Relaxed crystal structures

Sr4Sn3O10 (Pbca), relaxed in r2SCAN:
{"group": "Pbca", "cell": {"a": 5.744, "b": 5.728, "c": 28.783}, "sites": [["Sn", "4a", 0, 0, 0], ["Sn", "8c", -0.0009, 0.0003, 0.1408], ["Sr", "8c", 0.4963, 0.0249, 0.0699], ["Sr", "8c", 0.4912, 0.9799, 0.205], ["O", "8c", 0.7171, 0.2172, 0.9906], ["O", "8c", 0.936, 0.9878, 0.0702], ["O", "8c", 0.7204, 0.221, 0.1486], ["O", "8c", 0.2791, 0.7795, 0.1312], ["O", "8c", 0.0496, 0.0101, 0.2114]]}
